Relaxed point defects in GeAs2Se4 (R-3m)

Each is one defect in a periodic cell, named by the atoms that it adds and removes. Nearby atoms may have rearranged, and its site needn't be the most stable one. Unless it was free, the lattice is the bulk crystal's, which may come from another functional.

Cd in place of one As atom (As13CdGe7Se28, charge -1), relaxed in r2SCAN+rVV10:
49
Lattice="-9.5497 -3.3081 0 -7.6398 6.6162 0 -1.9099 -1.1027 -12.5644" pbc="T T T"
Ge -13.403 -1.149 -12.558
Ge -5.711 -1.139 -12.542
Ge -15.228 2.203 -12.535
Se -9.546 -3.306 -10.957
Se -15.284 0.017 -10.977
Se -11.453 -0.001 -10.96
Se -7.646 -0.004 -10.958
Se -3.831 -0.006 -10.973
Se -13.337 3.339 -10.965
Se -9.559 3.321 -10.953
As -11.371 -2.278 -9.162
As -7.586 -2.175 -9.221
As -9.567 1.065 -9.209
As -5.759 1.102 -9.175
As -7.546 4.428 -9.18
As -13.285 1.007 -9.117
Cd -11.428 4.41 -8.956
Se -13.334 -1.139 -7.767
Se -9.472 -1.101 -7.829
Se -15.202 2.216 -7.797
Se -7.601 2.25 -7.797
Se -5.865 -0.964 -7.74
Se -11.434 2.009 -7.713
Se -9.333 5.608 -7.728
Se -9.584 -3.321 -4.775
Se -11.512 -0.036 -4.78
Se -7.736 -0.018 -4.789
Se -3.875 -0.003 -4.801
Se -13.425 3.313 -4.804
Se -9.618 3.298 -4.821
Se -5.773 3.314 -4.804
As -7.665 -2.199 -3.361
As -13.401 1.098 -3.383
As -9.587 1.107 -3.401
As -5.758 1.098 -3.395
As -11.494 4.383 -3.396
As -7.651 4.451 -3.412
As -11.527 -2.189 -3.343
Se -9.575 -1.096 -1.651
Se -5.734 -1.084 -1.667
Se -15.29 2.222 -1.661
Se -11.476 2.227 -1.658
Se -3.831 2.217 -1.691
Se -7.648 2.2 -1.645
Se -9.557 5.523 -1.646
Ge -7.639 0.003 -0.034
Ge -9.542 3.303 -0.007
Ge -5.777 3.338 -0.01
Ge -7.645 6.605 -0.001
